Relaxed structures from a DFT study of CH3N(CH)CH2CH(CH3)O adsorbed on Ni(111)

They can include metastable forms and reference structures, such as a clean host or a free molecule. Learned potentials proposed many of the starting structures, and made any amorphous part.

A slab (C5H10NNi64O, net moment 38.7 μB), relaxed in rev-vdW-DF2 with the first 32 atoms held:
81
Lattice="9.8909 0 0 -4.9455 8.5658 0 0 0 25" pbc="T T F"
Ni 0 0 6
Ni 2.473 0 6
Ni 4.946 0 6
Ni 7.418 0 6
Ni -1.236 2.141 6
Ni 1.236 2.141 6
Ni 3.709 2.141 6
Ni 6.182 2.141 6
Ni -2.473 4.283 6
Ni 0 4.283 6
Ni 2.473 4.283 6
Ni 4.946 4.283 6
Ni -3.709 6.424 6
Ni -1.236 6.424 6
Ni 1.236 6.424 6
Ni 3.709 6.424 6
Ni 0 1.428 8.019
Ni 2.473 1.428 8.019
Ni 4.946 1.428 8.019
Ni 7.418 1.428 8.019
Ni -1.236 3.569 8.019
Ni 1.236 3.569 8.019
Ni 3.709 3.569 8.019
Ni 6.182 3.569 8.019
Ni -2.473 5.71 8.019
Ni 0 5.71 8.019
Ni 2.473 5.71 8.019
Ni 4.946 5.71 8.019
Ni -3.709 7.852 8.019
Ni -1.236 7.852 8.019
Ni 1.236 7.852 8.019
Ni 3.709 7.852 8.019
Ni 1.245 0.708 10.021
Ni 3.716 0.708 10.021
Ni 6.182 0.716 10.017
Ni 8.662 0.711 10.026
Ni 0.005 2.852 10.024
Ni 2.477 2.867 10.046
Ni 7.423 2.862 10.038
Ni -1.243 4.99 10.036
Ni 1.242 4.997 10.038
Ni 3.719 4.993 10.037
Ni 6.183 4.995 10.041
Ni -2.471 7.131 10.027
Ni 2.476 7.134 10.021
Ni 4.949 2.873 10.051
Ni 0.024 7.121 10.057
Ni 4.949 7.126 10.05
Ni 0.019 0.01 12.02
Ni 2.477 0.002 12.025
Ni 4.944 0.005 12.027
Ni 7.42 0.04 12.004
Ni -1.234 2.145 12.035
Ni 1.23 2.119 12.024
Ni 3.709 2.102 12.015
Ni 6.192 2.113 12.005
Ni -0.03 4.254 12.009
Ni -1.216 6.438 12.009
Ni 3.736 6.482 12.009
Ni 2.468 4.208 12.056
Ni 4.935 4.249 12.135
Ni 7.408 4.28 12.138
Ni -3.668 6.427 12.116
Ni 1.2 6.446 12.108
O 2.575 5.65 13.351
C 6.529 5.208 13.542
N 5.282 4.64 14.095
H -2.659 5.511 14.347
H 6.094 2.712 14.409
H 4.74 6.648 14.406
C 2.966 5.504 14.731
C 4.482 5.662 14.829
C 5.505 3.459 14.958
H 2.653 4.492 15.047
H 4.536 3.016 15.23
H 2.56 7.569 15.219
H 1.171 6.471 15.434
C 2.259 6.565 15.559
H 6.052 3.758 15.872
H 4.786 5.65 15.893
H 2.505 6.459 16.626

A slab (C5H10NNi64O, net moment 38.9 μB), relaxed in rev-vdW-DF2 with the first 32 atoms held:
81
Lattice="9.8909 0 0 -4.9455 8.5658 0 0 0 25" pbc="T T F"
Ni 0 0 6
Ni 2.473 0 6
Ni 4.946 0 6
Ni 7.418 0 6
Ni -1.236 2.141 6
Ni 1.236 2.141 6
Ni 3.709 2.141 6
Ni 6.182 2.141 6
Ni -2.473 4.283 6
Ni 0 4.283 6
Ni 2.473 4.283 6
Ni 4.946 4.283 6
Ni -3.709 6.424 6
Ni -1.236 6.424 6
Ni 1.236 6.424 6
Ni 3.709 6.424 6
Ni 0 1.428 8.019
Ni 2.473 1.428 8.019
Ni 4.946 1.428 8.019
Ni 7.418 1.428 8.019
Ni -1.236 3.569 8.019
Ni 1.236 3.569 8.019
Ni 3.709 3.569 8.019
Ni 6.182 3.569 8.019
Ni -2.473 5.71 8.019
Ni 0 5.71 8.019
Ni 2.473 5.71 8.019
Ni 4.946 5.71 8.019
Ni -3.709 7.852 8.019
Ni -1.236 7.852 8.019
Ni 1.236 7.852 8.019
Ni 3.709 7.852 8.019
Ni 1.233 0.703 10.038
Ni 3.712 0.71 10.016
Ni 6.189 0.71 10.017
Ni 8.67 0.705 10.031
Ni 0.009 2.847 10.024
Ni 7.426 2.849 10.03
Ni 4.95 2.853 10.021
Ni -1.229 4.995 10.023
Ni 1.25 4.994 10.033
Ni 6.19 5.005 10.04
Ni -2.468 7.136 10.024
Ni 0.024 7.128 10.048
Ni 2.487 7.129 10.035
Ni 4.936 7.133 10.049
Ni 2.479 2.87 10.064
Ni 3.713 5.003 10.053
Ni 2.512 0.022 12.006
Ni 4.948 0.011 12.02
Ni 7.405 0.047 11.991
Ni -1.227 2.135 12.034
Ni 1.233 2.122 12.031
Ni 3.727 2.123 12.028
Ni 6.193 2.134 12.03
Ni 4.987 4.221 12.007
Ni -2.452 4.259 12.029
Ni -0.027 4.253 12.006
Ni -1.224 6.416 12.011
Ni 0.006 0.018 12.139
Ni 2.476 4.211 12.096
Ni -3.66 6.396 12.058
Ni 1.197 6.453 12.054
Ni 3.786 6.444 12.153
O 2.413 5.711 13.384
C 5.041 7.181 13.487
H -3.708 6.913 13.644
H 2.707 8.046 14.403
C 2.421 5.943 14.799
N 4.579 7.179 14.774
H 0.444 6.814 14.91
H 0.478 5.039 15.062
C 3.155 7.27 15.057
H 2.991 5.109 15.253
C 1.002 5.966 15.339
H -3.42 6.84 15.618
C 5.413 6.684 15.865
H 5.253 5.605 16.04
H 3.023 7.576 16.106
H 1.009 6.056 16.436
H 5.178 7.233 16.788

A slab (C5H10NNi64O, net moment 38.7 μB), relaxed in rev-vdW-DF2 with the first 32 atoms held:
81
Lattice="9.8909 0 0 -4.9455 8.5658 0 0 0 25" pbc="T T F"
Ni 0 0 6
Ni 2.473 0 6
Ni 4.946 0 6
Ni 7.418 0 6
Ni -1.236 2.141 6
Ni 1.236 2.141 6
Ni 3.709 2.141 6
Ni 6.182 2.141 6
Ni -2.473 4.283 6
Ni 0 4.283 6
Ni 2.473 4.283 6
Ni 4.946 4.283 6
Ni -3.709 6.424 6
Ni -1.236 6.424 6
Ni 1.236 6.424 6
Ni 3.709 6.424 6
Ni 0 1.428 8.019
Ni 2.473 1.428 8.019
Ni 4.946 1.428 8.019
Ni 7.418 1.428 8.019
Ni -1.236 3.569 8.019
Ni 1.236 3.569 8.019
Ni 3.709 3.569 8.019
Ni 6.182 3.569 8.019
Ni -2.473 5.71 8.019
Ni 0 5.71 8.019
Ni 2.473 5.71 8.019
Ni 4.946 5.71 8.019
Ni -3.709 7.852 8.019
Ni -1.236 7.852 8.019
Ni 1.236 7.852 8.019
Ni 3.709 7.852 8.019
Ni 3.714 0.72 10.038
Ni 6.186 0.711 10.022
Ni 8.659 0.725 10.044
Ni 4.939 2.849 10.035
Ni 0.012 2.85 10.039
Ni 2.473 2.852 10.042
Ni 7.424 2.855 10.037
Ni -1.233 4.991 10.023
Ni 3.709 4.989 10.028
Ni -2.472 7.139 10.017
Ni 0.007 7.135 10.026
Ni 2.48 7.131 10.02
Ni 4.952 7.131 10.021
Ni 1.24 0.73 10.051
Ni 1.239 4.985 10.052
Ni 6.206 4.979 10.057
Ni 4.948 0.003 12.034
Ni 6.152 2.113 12.006
Ni 0.029 4.338 12.016
Ni 4.964 4.295 12.008
Ni -3.711 6.428 12.028
Ni 1.254 6.434 12.021
Ni 3.712 6.425 12.025
Ni -1.234 6.462 12.005
Ni -2.462 8.534 12.004
Ni 2.465 8.544 12.019
Ni 4.945 8.524 12.013
Ni 1.227 2.097 12.144
Ni 3.7 2.141 12.135
Ni 8.65 2.071 12.051
Ni 2.505 4.283 12.117
Ni 7.381 4.303 12.11
O -1.133 3.517 13.357
C 2.808 3.063 13.537
N 1.585 2.457 14.111
H 3.512 3.385 14.336
H 2.531 0.589 14.409
H 1.053 4.452 14.465
H 8.793 1.211 14.726
C -0.757 3.356 14.737
C 0.77 3.462 14.856
C 1.896 1.29 14.97
H 7.392 2.181 15.22
H 0.971 0.779 15.261
C 8.486 2.101 15.299
H -1.148 4.241 15.276
H 2.439 1.627 15.874
H 1.049 3.421 15.927
H -1.136 1.966 16.358

A slab (C5H10NNi64O, net moment 38.9 μB), relaxed in rev-vdW-DF2 with the first 32 atoms held:
81
Lattice="9.8909 0 0 -4.9455 8.5658 0 0 0 25" pbc="T T F"
Ni 0 0 6
Ni 2.473 0 6
Ni 4.946 0 6
Ni 7.418 0 6
Ni -1.236 2.141 6
Ni 1.236 2.141 6
Ni 3.709 2.141 6
Ni 6.182 2.141 6
Ni -2.473 4.283 6
Ni 0 4.283 6
Ni 2.473 4.283 6
Ni 4.946 4.283 6
Ni -3.709 6.424 6
Ni -1.236 6.424 6
Ni 1.236 6.424 6
Ni 3.709 6.424 6
Ni 0 1.428 8.019
Ni 2.473 1.428 8.019
Ni 4.946 1.428 8.019
Ni 7.418 1.428 8.019
Ni -1.236 3.569 8.019
Ni 1.236 3.569 8.019
Ni 3.709 3.569 8.019
Ni 6.182 3.569 8.019
Ni -2.473 5.71 8.019
Ni 0 5.71 8.019
Ni 2.473 5.71 8.019
Ni 4.946 5.71 8.019
Ni -3.709 7.852 8.019
Ni -1.236 7.852 8.019
Ni 1.236 7.852 8.019
Ni 3.709 7.852 8.019
Ni 1.24 0.709 10.023
Ni 3.698 0.705 10.045
Ni 6.178 0.712 10.021
Ni 8.661 0.702 10.032
Ni -0.001 2.846 10.02
Ni 2.477 2.851 10.026
Ni 4.946 2.855 10.026
Ni 7.414 2.869 10.047
Ni -1.241 4.995 10.025
Ni 1.24 4.997 10.022
Ni 3.715 4.998 10.021
Ni -0.013 7.13 10.049
Ni 2.478 7.139 10.021
Ni 6.188 5.011 10.051
Ni -2.473 7.137 10.053
Ni 4.97 7.126 10.07
Ni 4.946 0.008 12.024
Ni 3.714 2.145 12.03
Ni 6.164 2.123 12.026
Ni 8.642 2.136 12.009
Ni 1.248 2.183 12.014
Ni 0.043 4.26 11.995
Ni 2.48 4.282 12.029
Ni 4.915 4.278 12.012
Ni 1.257 6.424 12.023
Ni 3.672 6.403 12.021
Ni 2.442 8.563 12.02
Ni 2.47 0.045 12.119
Ni 9.836 0.023 12.052
Ni 7.417 4.201 12.064
Ni -1.159 6.427 12.056
Ni 6.148 6.479 12.208
O -2.362 5.605 13.378
C -3.727 8.15 13.49
H 0.202 0.206 13.637
H -1.381 7.655 14.601
H -0.082 5.471 14.848
C -2.235 5.69 14.799
N -3.451 7.855 14.792
H -0.984 3.936 14.938
H 6.758 5.206 15.231
C -2.213 7.182 15.154
C -0.976 4.985 15.271
H 4.57 8.502 15.497
C 5.374 7.815 15.79
H 4.943 6.801 15.875
H -2.046 7.311 16.234
H -0.911 5.008 16.37
H -4.119 8.12 16.769

A slab (C5H10NNi64O, net moment 39.2 μB), relaxed in rev-vdW-DF2 with the first 32 atoms held:
81
Lattice="9.8909 0 0 -4.9455 8.5658 0 0 0 25" pbc="T T F"
Ni 0 0 6
Ni 2.473 0 6
Ni 4.946 0 6
Ni 7.418 0 6
Ni -1.236 2.141 6
Ni 1.236 2.141 6
Ni 3.709 2.141 6
Ni 6.182 2.141 6
Ni -2.473 4.283 6
Ni 0 4.283 6
Ni 2.473 4.283 6
Ni 4.946 4.283 6
Ni -3.709 6.424 6
Ni -1.236 6.424 6
Ni 1.236 6.424 6
Ni 3.709 6.424 6
Ni 0 1.428 8.019
Ni 2.473 1.428 8.019
Ni 4.946 1.428 8.019
Ni 7.418 1.428 8.019
Ni -1.236 3.569 8.019
Ni 1.236 3.569 8.019
Ni 3.709 3.569 8.019
Ni 6.182 3.569 8.019
Ni -2.473 5.71 8.019
Ni 0 5.71 8.019
Ni 2.473 5.71 8.019
Ni 4.946 5.71 8.019
Ni -3.709 7.852 8.019
Ni -1.236 7.852 8.019
Ni 1.236 7.852 8.019
Ni 3.709 7.852 8.019
Ni 1.245 0.708 10.036
Ni 3.707 0.703 10.032
Ni 8.656 0.707 10.014
Ni 0.002 2.857 10.023
Ni 2.475 2.854 10.022
Ni 4.955 2.854 10.031
Ni 7.419 2.853 10.017
Ni 1.24 4.999 10.02
Ni 3.726 4.986 10.048
Ni 6.187 5.003 10.04
Ni -2.471 7.128 10.041
Ni -0.005 7.13 10.033
Ni 2.475 7.135 10.021
Ni 6.183 0.73 10.052
Ni -1.239 4.999 10.056
Ni 4.966 7.125 10.058
Ni 9.86 0.02 12.01
Ni -1.197 2.114 12.003
Ni 3.677 2.133 11.997
Ni 1.235 2.15 12.031
Ni -2.403 4.254 12.007
Ni 0.029 4.278 12.022
Ni 2.456 4.284 12.026
Ni 1.244 6.417 12.028
Ni 3.678 6.433 12.02
Ni 2.483 8.549 12.024
Ni 0.033 8.559 12.009
Ni 2.455 0.025 12.084
Ni 6.187 2.078 12.092
Ni 4.882 4.311 12.056
Ni -1.191 6.427 12.137
Ni 6.152 6.435 12.172
O 6.175 3.626 13.337
C -2.34 7.158 13.429
H -2.166 8.194 13.887
N -3.256 6.403 14.223
H -1.759 4.951 14.42
H -4.55 8.034 14.553
C 6.265 3.947 14.735
C -2.737 5.179 14.877
H 7.868 2.55 15.124
H 5.237 4.158 15.085
C 5.729 7.165 15.101
H 6.231 1.872 15.321
H 4.879 6.528 15.386
C 6.85 2.765 15.489
H -2.58 5.404 15.949
H -3.626 7.497 16.008
H 6.892 2.971 16.569
